Relaxed structures from a DFT study of the Σ5 (001) twist grain boundary in fcc Ir

They can include metastable forms and reference structures, such as a clean host or a free molecule. Learned potentials proposed many of the starting structures, and made any amorphous part.

One form of the boundary (Ir75), relaxed in r2SCAN:
75
Lattice="6.0794 0 0.0004 0 6.0794 -0.0005 -0.6166 1.8198 29.3589" pbc="T T T"
Ir 4.56 4.56 0.949
Ir 3.343 0.904 0.965
Ir 5.776 2.136 0.965
Ir 2.136 3.343 0.965
Ir 0.904 5.776 0.965
Ir 5.162 0.315 2.882
Ir 1.52 1.52 2.888
Ir 3.956 2.725 2.881
Ir 0.315 3.957 2.882
Ir 2.725 5.163 2.881
Ir 3.332 0.912 4.822
Ir 5.786 2.128 4.822
Ir 2.127 3.333 4.822
Ir 4.559 4.56 4.784
Ir 0.912 5.787 4.822
Ir 3.962 2.752 6.652
Ir 0.288 3.963 6.652
Ir 2.752 5.157 6.652
Ir 5.156 6.367 6.651
Ir 1.52 1.52 6.957
Ir 4.556 4.557 8.687
Ir 5.787 0.92 8.99
Ir 3.325 2.112 8.989
Ir 0.922 3.324 8.986
Ir 2.111 5.789 8.988
Ir 5.164 2.746 10.819
Ir 2.743 3.947 10.82
Ir 0.292 5.163 10.819
Ir 3.95 6.369 10.817
Ir 1.514 1.518 10.86
Ir 5.762 0.912 12.756
Ir 3.351 2.122 12.756
Ir 0.912 3.352 12.763
Ir 4.557 4.556 12.751
Ir 2.121 5.76 12.756
Ir 1.525 1.518 14.687
Ir 5.174 2.726 14.679
Ir 2.732 3.948 14.68
Ir 0.291 5.171 14.68
Ir 3.94 6.379 14.672
Ir 3.344 2.137 16.603
Ir 0.908 3.341 16.608
Ir 4.553 4.545 16.596
Ir 2.114 5.775 16.603
Ir -0.297 6.985 16.603
Ir 1.515 1.527 18.542
Ir 5.173 2.734 18.54
Ir 2.722 3.95 18.539
Ir 0.301 5.151 18.54
Ir 3.951 6.379 18.499
Ir 3.353 2.108 20.371
Ir 4.543 4.573 20.373
Ir 2.14 5.784 20.37
Ir -0.322 6.977 20.37
Ir 0.909 3.34 20.672
Ir 3.945 6.377 22.402
Ir 0.309 1.529 22.708
Ir 2.713 2.74 22.707
Ir 5.177 3.934 22.707
Ir 1.503 5.145 22.707
Ir 4.553 2.11 24.537
Ir 3.338 4.564 24.537
Ir -0.321 5.769 24.537
Ir 2.133 6.985 24.537
Ir 0.906 3.337 24.576
Ir 2.74 2.734 26.478
Ir 5.15 3.94 26.478
Ir 1.509 5.172 26.478
Ir 3.945 6.377 26.471
Ir 0.302 7.582 26.477
Ir 4.561 2.12 28.394
Ir 0.905 3.337 28.41
Ir 3.329 4.554 28.394
Ir -0.311 5.761 28.394
Ir 2.122 6.993 28.394

One form of the boundary (Ir150), relaxed in r2SCAN:
150
Lattice="12.1589 0 0.0006 0 6.0794 -0.0005 5.4654 -1.8203 29.3715" pbc="T T T"
Ir 0 0 0
Ir 6.079 0 0
Ir 8.525 1.222 0.009
Ir 10.946 2.437 0.002
Ir 1.214 3.641 -0.002
Ir 7.289 3.649 0.003
Ir 9.728 4.863 0.01
Ir 4.252 0.607 1.909
Ir 10.338 0.608 1.932
Ir 0.598 1.808 1.927
Ir 6.691 1.832 1.918
Ir 3.045 3.029 1.914
Ir 9.122 3.046 1.934
Ir 11.551 4.248 1.935
Ir 5.459 4.268 1.914
Ir 1.819 5.466 1.918
Ir 7.916 5.487 1.923
Ir 6.085 0.003 3.814
Ir 2.424 1.211 3.817
Ir 4.865 2.437 3.831
Ir 1.224 3.647 3.835
Ir 7.287 3.65 3.835
Ir 3.644 4.859 3.832
Ir 12.161 -0.003 3.881
Ir 8.507 1.219 3.878
Ir 10.935 2.417 3.885
Ir 9.735 4.878 3.881
Ir 4.255 0.609 5.717
Ir 12.793 1.838 5.714
Ir 9.099 3.059 5.703
Ir 11.571 4.236 5.706
Ir 7.877 5.458 5.715
Ir 6.691 1.85 5.78
Ir 3.034 3.038 5.757
Ir 5.476 4.258 5.757
Ir 1.82 5.446 5.784
Ir 10.336 0.609 6.001
Ir 6.009 0.015 7.577
Ir 2.5 1.203 7.576
Ir 4.876 2.422 7.59
Ir 3.635 4.876 7.59
Ir 7.295 3.642 7.823
Ir 13.374 3.655 7.819
Ir 8.579 0.013 8.072
Ir 12.088 1.2 8.069
Ir 9.715 2.421 8.058
Ir 10.955 4.873 8.057
Ir 4.254 0.609 9.643
Ir 10.334 0.609 9.928
Ir 13.956 1.838 9.932
Ir 7.898 1.851 9.867
Ir 11.556 3.038 9.89
Ir 5.488 3.062 9.944
Ir 3.015 4.237 9.941
Ir 9.113 4.257 9.893
Ir 12.769 5.444 9.866
Ir 6.712 5.459 9.933
Ir 2.426 -0.002 11.766
Ir 8.505 0.006 11.83
Ir 6.078 1.219 11.767
Ir 12.166 1.212 11.829
Ir 3.652 2.419 11.764
Ir 9.727 2.436 11.817
Ir 7.302 3.65 11.813
Ir 13.365 3.645 11.811
Ir 4.849 4.878 11.764
Ir 10.947 4.858 11.816
Ir 6.665 -0.592 13.718
Ir 12.768 -0.613 13.729
Ir 4.253 0.613 13.714
Ir 10.333 0.604 13.738
Ir 7.903 1.83 13.725
Ir 13.994 1.81 13.723
Ir 5.463 3.049 13.705
Ir 11.546 3.021 13.74
Ir 3.035 4.256 13.72
Ir 9.128 4.266 13.726
Ir 8.497 -0.009 15.645
Ir 6.08 1.236 15.631
Ir 3.632 2.447 15.649
Ir 9.723 2.427 15.647
Ir 7.292 3.653 15.633
Ir 4.858 4.87 15.642
Ir 14.59 0.001 15.651
Ir 12.162 1.208 15.666
Ir 13.372 3.644 15.657
Ir 10.96 4.849 15.653
Ir 5.46 3.045 17.542
Ir 9.121 4.251 17.541
Ir 6.679 -0.601 17.555
Ir 12.776 -0.621 17.608
Ir 4.26 0.612 17.56
Ir 10.323 0.607 17.559
Ir 7.899 1.821 17.554
Ir 13.974 1.838 17.608
Ir 11.547 3.038 17.604
Ir 15.2 4.259 17.605
Ir 10.914 -1.202 19.438
Ir 14.61 0.02 19.43
Ir 12.138 1.195 19.428
Ir 3.67 2.419 19.44
Ir 7.292 3.647 19.443
Ir 4.856 -1.187 19.505
Ir 8.512 0 19.478
Ir 6.07 1.219 19.481
Ir 9.728 2.406 19.504
Ir 13.372 3.648 19.728
Ir 6.671 -0.616 21.314
Ir 7.911 1.836 21.313
Ir 5.538 3.057 21.302
Ir 9.046 4.244 21.299
Ir 10.331 0.615 21.548
Ir 4.252 0.602 21.552
Ir 13.991 -0.619 21.781
Ir 12.75 1.835 21.781
Ir 15.126 3.054 21.795
Ir 11.616 4.242 21.794
Ir 7.29 3.648 23.37
Ir 15.806 -1.189 23.587
Ir 12.149 -0.001 23.614
Ir 14.592 1.219 23.614
Ir 10.935 2.407 23.591
Ir 9.749 -1.201 23.656
Ir 6.054 0.021 23.665
Ir 8.527 1.198 23.668
Ir 4.833 2.419 23.657
Ir 13.371 3.648 23.654
Ir 7.89 -0.621 25.49
Ir 13.982 -0.602 25.54
Ir 10.339 0.607 25.536
Ir 16.401 0.61 25.536
Ir 6.691 1.84 25.486
Ir 12.761 1.82 25.54
Ir 9.119 3.038 25.493
Ir 5.465 4.26 25.49
Ir 15.202 3.046 25.554
Ir 11.541 4.254 25.557
Ir 9.71 -1.23 27.448
Ir 6.075 0.009 27.436
Ir 8.503 1.211 27.437
Ir 17.028 2.449 27.444
Ir 7.287 3.649 27.44
Ir 15.807 -1.209 27.453
Ir 12.167 -0.011 27.457
Ir 14.58 1.228 27.457
Ir 10.935 2.425 27.453
Ir 13.373 3.65 27.463
Ir 7.897 -0.606 29.361
Ir 10.336 0.608 29.368
Ir 9.101 3.035 29.362

One form of the boundary (Ir140), relaxed in r2SCAN:
140
Lattice="6.0794 6.0794 0.0003 -6.0794 6.0794 0.0003 0 3.6364 27.4742" pbc="T T T"
Ir 0.314 3.952 0.948
Ir -2.111 2.738 0.953
Ir -3.334 5.148 0.968
Ir 2.723 5.178 0.956
Ir -0.921 6.368 0.96
Ir 5.178 6.394 0.966
Ir -4.551 7.604 0.952
Ir 1.499 7.589 0.972
Ir -2.138 8.835 0.971
Ir 0.305 10.031 0.967
Ir -0.293 2.141 2.918
Ir 2.115 3.351 2.924
Ir -1.5 4.549 2.924
Ir -5.166 5.789 2.858
Ir 0.906 5.762 2.924
Ir -2.737 6.988 2.877
Ir 3.343 6.997 2.876
Ir -0.312 8.193 2.86
Ir 2.144 9.421 2.86
Ir -1.538 10.647 2.859
Ir -3.329 5.166 4.788
Ir 2.748 5.202 4.769
Ir -0.944 6.396 4.767
Ir 5.171 6.397 4.786
Ir -4.53 7.589 4.765
Ir 1.518 7.587 4.789
Ir -2.14 8.816 4.79
Ir 3.939 8.784 4.765
Ir 0.304 10.029 4.751
Ir 0.299 3.955 5.03
Ir -0.328 8.27 6.592
Ir 2.064 9.398 6.591
Ir -1.456 10.666 6.588
Ir 0.939 11.79 6.587
Ir -2.735 6.989 6.868
Ir 3.345 6.989 6.868
Ir -1.456 3.312 7.149
Ir 2.064 4.579 7.146
Ir -0.328 5.708 7.145
Ir 0.939 2.188 7.15
Ir 0.299 10.023 8.707
Ir -2.14 5.162 8.947
Ir 1.518 6.39 8.948
Ir -3.329 8.812 8.949
Ir 0.304 3.948 8.986
Ir 3.939 5.194 8.972
Ir -4.53 6.389 8.972
Ir -0.944 7.581 8.97
Ir 5.171 7.581 8.951
Ir 2.748 8.776 8.968
Ir 0.906 8.216 10.813
Ir -1.5 9.429 10.813
Ir 2.115 10.627 10.813
Ir -0.293 11.837 10.819
Ir -1.538 3.331 10.878
Ir 2.144 4.556 10.877
Ir -0.312 5.785 10.877
Ir -2.737 6.99 10.86
Ir 3.343 6.981 10.861
Ir -5.166 8.189 10.879
Ir 0.305 3.947 12.77
Ir -2.138 5.142 12.766
Ir -4.551 6.374 12.785
Ir 1.499 6.388 12.765
Ir -0.921 7.609 12.777
Ir 5.178 7.584 12.771
Ir -3.334 8.83 12.769
Ir 2.723 8.8 12.781
Ir 0.314 10.026 12.789
Ir -2.111 11.239 12.784
Ir 2.111 4.557 14.69
Ir -0.314 5.771 14.685
Ir -2.723 6.997 14.693
Ir 3.334 6.967 14.705
Ir -5.178 8.213 14.703
Ir 0.921 8.187 14.697
Ir -1.499 9.408 14.709
Ir 4.551 9.423 14.689
Ir 2.138 10.654 14.708
Ir -0.305 11.85 14.704
Ir 5.166 7.608 16.595
Ir -3.343 8.816 16.613
Ir 2.737 8.807 16.614
Ir 0.312 10.012 16.597
Ir -2.144 11.24 16.597
Ir 1.538 12.466 16.596
Ir 0.293 3.959 16.655
Ir -2.115 5.169 16.661
Ir 1.5 6.368 16.661
Ir -0.906 7.581 16.661
Ir -2.748 7.021 18.506
Ir 3.329 6.985 18.525
Ir -5.171 8.215 18.523
Ir 0.944 8.215 18.504
Ir -1.518 9.406 18.526
Ir 4.53 9.408 18.502
Ir -3.939 10.603 18.502
Ir 2.14 10.635 18.527
Ir -0.304 11.848 18.488
Ir -0.299 5.773 18.767
Ir 0.328 10.089 20.329
Ir -2.064 11.217 20.328
Ir 1.456 12.485 20.325
Ir -0.939 13.609 20.324
Ir -3.345 8.808 20.605
Ir 2.735 8.808 20.605
Ir -0.939 4.007 20.887
Ir 1.456 5.131 20.886
Ir -2.064 6.398 20.883
Ir 0.328 7.526 20.882
Ir -0.299 11.842 22.444
Ir -0.304 5.767 22.723
Ir -3.939 7.013 22.709
Ir 2.14 6.981 22.684
Ir -1.518 8.209 22.685
Ir 4.53 8.208 22.709
Ir -5.171 9.4 22.688
Ir 0.944 9.4 22.707
Ir -2.748 10.595 22.705
Ir 3.329 10.631 22.686
Ir 1.5 11.248 24.55
Ir 1.538 5.15 24.615
Ir -2.144 6.375 24.614
Ir 0.312 7.603 24.614
Ir -3.343 8.8 24.598
Ir 2.737 8.808 24.597
Ir -0.906 10.035 24.55
Ir 5.166 10.008 24.616
Ir -2.115 12.446 24.55
Ir 0.293 13.656 24.556
Ir -0.305 5.765 26.507
Ir 2.138 6.961 26.503
Ir -1.499 8.207 26.502
Ir 4.551 8.193 26.522
Ir -5.178 9.403 26.508
Ir 0.921 9.428 26.514
Ir -2.723 10.618 26.518
Ir 3.334 10.649 26.506
Ir -0.314 11.845 26.526
Ir 2.111 13.058 26.521

One form of the boundary (Ir70), relaxed in r2SCAN:
70
Lattice="6.0794 0 -0.0012 0 6.0794 0.0014 -1.2172 -2.4391 27.4375" pbc="T T T"
Ir 4.26 0.623 0
Ir 0.623 1.82 0
Ir 3.04 3.04 0
Ir 5.45 4.266 0
Ir 1.814 5.462 0
Ir 0 0 1.921
Ir 2.434 1.205 1.924
Ir 4.874 2.434 1.924
Ir 1.205 3.645 1.923
Ir 3.645 4.874 1.924
Ir 3.04 3.04 3.824
Ir 4.267 0.605 3.86
Ir 0.605 1.812 3.86
Ir 5.475 4.268 3.86
Ir 1.812 5.475 3.859
Ir 2.445 1.23 5.69
Ir 4.849 2.445 5.69
Ir 1.23 3.635 5.69
Ir 3.635 4.849 5.691
Ir 0.001 -0.001 5.998
Ir 3.037 3.04 7.727
Ir 4.27 -0.597 8.029
Ir 1.804 0.595 8.025
Ir 5.478 1.807 8.029
Ir 0.593 4.271 8.029
Ir -0.002 0.002 9.899
Ir 3.642 1.223 9.858
Ir 1.226 2.431 9.857
Ir 4.849 3.646 9.856
Ir 2.427 4.853 9.859
Ir 4.24 -0.605 11.795
Ir 1.832 0.604 11.802
Ir 5.471 1.834 11.796
Ir 3.035 3.038 11.791
Ir 0.601 4.244 11.795
Ir 2.428 -1.216 13.719
Ir -0.002 -0.009 13.727
Ir 3.651 1.225 13.719
Ir 1.206 2.422 13.718
Ir 4.859 3.655 13.711
Ir 4.255 -0.597 15.643
Ir 1.821 0.608 15.647
Ir -0.615 1.813 15.642
Ir 3.025 3.042 15.636
Ir 0.617 4.252 15.643
Ir 4.859 3.645 17.539
Ir 2.43 -1.206 17.579
Ir 0.007 0.001 17.582
Ir 3.631 1.215 17.58
Ir 1.214 2.423 17.58
Ir 4.264 -0.624 19.409
Ir -0.621 1.839 19.409
Ir 3.053 3.052 19.412
Ir 0.587 4.243 19.409
Ir 1.82 0.607 19.71
Ir 4.856 3.647 21.44
Ir 1.222 -1.202 21.747
Ir 3.626 0.012 21.747
Ir 0.008 1.202 21.748
Ir 2.412 2.416 21.747
Ir 3.045 -1.828 23.579
Ir -0.618 -0.621 23.578
Ir 1.817 0.607 23.614
Ir 4.252 1.835 23.578
Ir 0.589 3.042 23.578
Ir 1.211 -1.228 25.514
Ir 3.652 0.001 25.514
Ir -0.018 1.212 25.514
Ir 2.422 2.441 25.514
Ir 4.857 3.646 25.517

The boundary's supercell (Ir140), relaxed in r2SCAN:
140
Lattice="6.0794 6.0794 0 -6.0794 6.0794 0 -1.2228 -2.4329 27.4378" pbc="T T T"
Ir 0.622 1.821 0
Ir -3.04 3.04 0
Ir 3.04 3.04 0
Ir -0.622 4.258 0
Ir -4.258 5.458 0
Ir 1.821 5.458 0
Ir -1.821 6.701 0
Ir 4.258 6.701 0
Ir 0.622 7.9 0
Ir -0.622 10.338 0
Ir 0 -0.001 1.921
Ir -1.205 2.433 1.923
Ir 1.206 3.645 1.923
Ir -2.434 4.872 1.922
Ir 3.646 4.873 1.922
Ir 0 6.079 1.921
Ir -3.645 7.284 1.923
Ir 2.435 7.284 1.923
Ir -1.205 8.513 1.922
Ir 1.206 9.724 1.923
Ir -3.04 3.04 3.82
Ir 3.04 3.039 3.82
Ir 0.606 1.81 3.86
Ir -0.605 4.266 3.86
Ir -4.267 5.473 3.859
Ir 1.813 5.473 3.859
Ir -1.811 6.683 3.861
Ir 4.268 6.683 3.86
Ir 0.606 7.889 3.86
Ir -0.605 10.345 3.86
Ir -1.232 2.447 5.691
Ir 1.232 3.634 5.691
Ir -2.444 4.847 5.691
Ir 3.635 4.847 5.691
Ir -3.634 7.31 5.692
Ir 2.445 7.31 5.691
Ir -1.232 8.526 5.691
Ir 1.232 9.713 5.691
Ir 0 -0.001 5.998
Ir 0.001 6.079 5.998
Ir -3.042 3.039 7.729
Ir 3.038 3.04 7.729
Ir -0.598 1.806 8.029
Ir 0.596 4.27 8.028
Ir -1.805 5.483 8.027
Ir 4.274 5.484 8.027
Ir -4.276 6.674 8.025
Ir 1.804 6.674 8.026
Ir -0.598 7.885 8.029
Ir 0.595 10.35 8.028
Ir -0.001 0.001 9.902
Ir -2.433 1.222 9.859
Ir 1.229 2.43 9.858
Ir -1.229 3.647 9.855
Ir -3.653 4.851 9.857
Ir 2.427 4.851 9.857
Ir -0.001 6.08 9.902
Ir -2.433 7.302 9.859
Ir 1.229 8.509 9.858
Ir -1.229 9.727 9.855
Ir -0.609 1.832 11.796
Ir -3.043 3.039 11.791
Ir 3.036 3.039 11.791
Ir -5.477 4.244 11.796
Ir 0.602 4.244 11.796
Ir -1.838 5.473 11.796
Ir 4.241 5.473 11.796
Ir -4.247 6.684 11.803
Ir 1.832 6.684 11.803
Ir -0.609 7.912 11.795
Ir -0.002 -0.007 13.727
Ir -2.428 1.223 13.719
Ir 1.205 2.423 13.719
Ir -1.221 3.653 13.711
Ir -3.651 4.863 13.719
Ir 2.428 4.863 13.719
Ir -0.002 6.073 13.727
Ir -2.428 7.303 13.719
Ir 1.205 8.503 13.719
Ir -1.221 9.733 13.71
Ir -0.613 1.814 15.642
Ir -3.055 3.042 15.635
Ir 3.024 3.042 15.635
Ir -5.464 4.253 15.642
Ir 0.616 4.253 15.642
Ir -1.825 5.482 15.642
Ir 4.255 5.482 15.642
Ir -4.259 6.687 15.647
Ir 1.82 6.687 15.647
Ir -0.614 7.894 15.642
Ir -1.222 3.646 17.536
Ir -1.222 9.725 17.536
Ir 0.006 -0.001 17.583
Ir -2.452 1.217 17.58
Ir 1.211 2.424 17.579
Ir -3.65 4.875 17.581
Ir 2.43 4.875 17.581
Ir 0.006 6.079 17.582
Ir -2.452 7.296 17.58
Ir 1.21 8.504 17.579
Ir -1.818 -0.624 19.41
Ir -0.625 1.841 19.409
Ir -3.027 3.052 19.412
Ir 3.053 3.052 19.412
Ir -5.497 4.242 19.411
Ir 0.583 4.243 19.411
Ir -1.818 5.456 19.41
Ir -0.625 7.92 19.409
Ir -4.261 6.686 19.709
Ir 1.819 6.687 19.709
Ir -1.224 3.647 21.44
Ir -1.223 9.727 21.44
Ir -2.455 0.013 21.747
Ir 0.009 1.2 21.747
Ir -3.668 2.416 21.746
Ir 2.411 2.416 21.746
Ir -4.858 4.879 21.747
Ir 1.222 4.879 21.747
Ir -2.455 6.092 21.747
Ir 0.009 7.279 21.747
Ir -0.617 -0.619 23.578
Ir -1.829 1.837 23.578
Ir -5.491 3.043 23.577
Ir 0.588 3.043 23.577
Ir -3.036 4.253 23.579
Ir 3.044 4.253 23.579
Ir -0.617 5.46 23.578
Ir -4.263 6.687 23.618
Ir 1.817 6.686 23.618
Ir -1.829 7.916 23.578
Ir -2.429 0.002 25.515
Ir -0.018 1.213 25.515
Ir -3.657 2.442 25.514
Ir 2.422 2.442 25.514
Ir -1.223 3.647 25.517
Ir -4.868 4.854 25.516
Ir 1.211 4.854 25.516
Ir -2.429 6.081 25.515
Ir -0.018 7.293 25.515
Ir -1.223 9.727 25.517
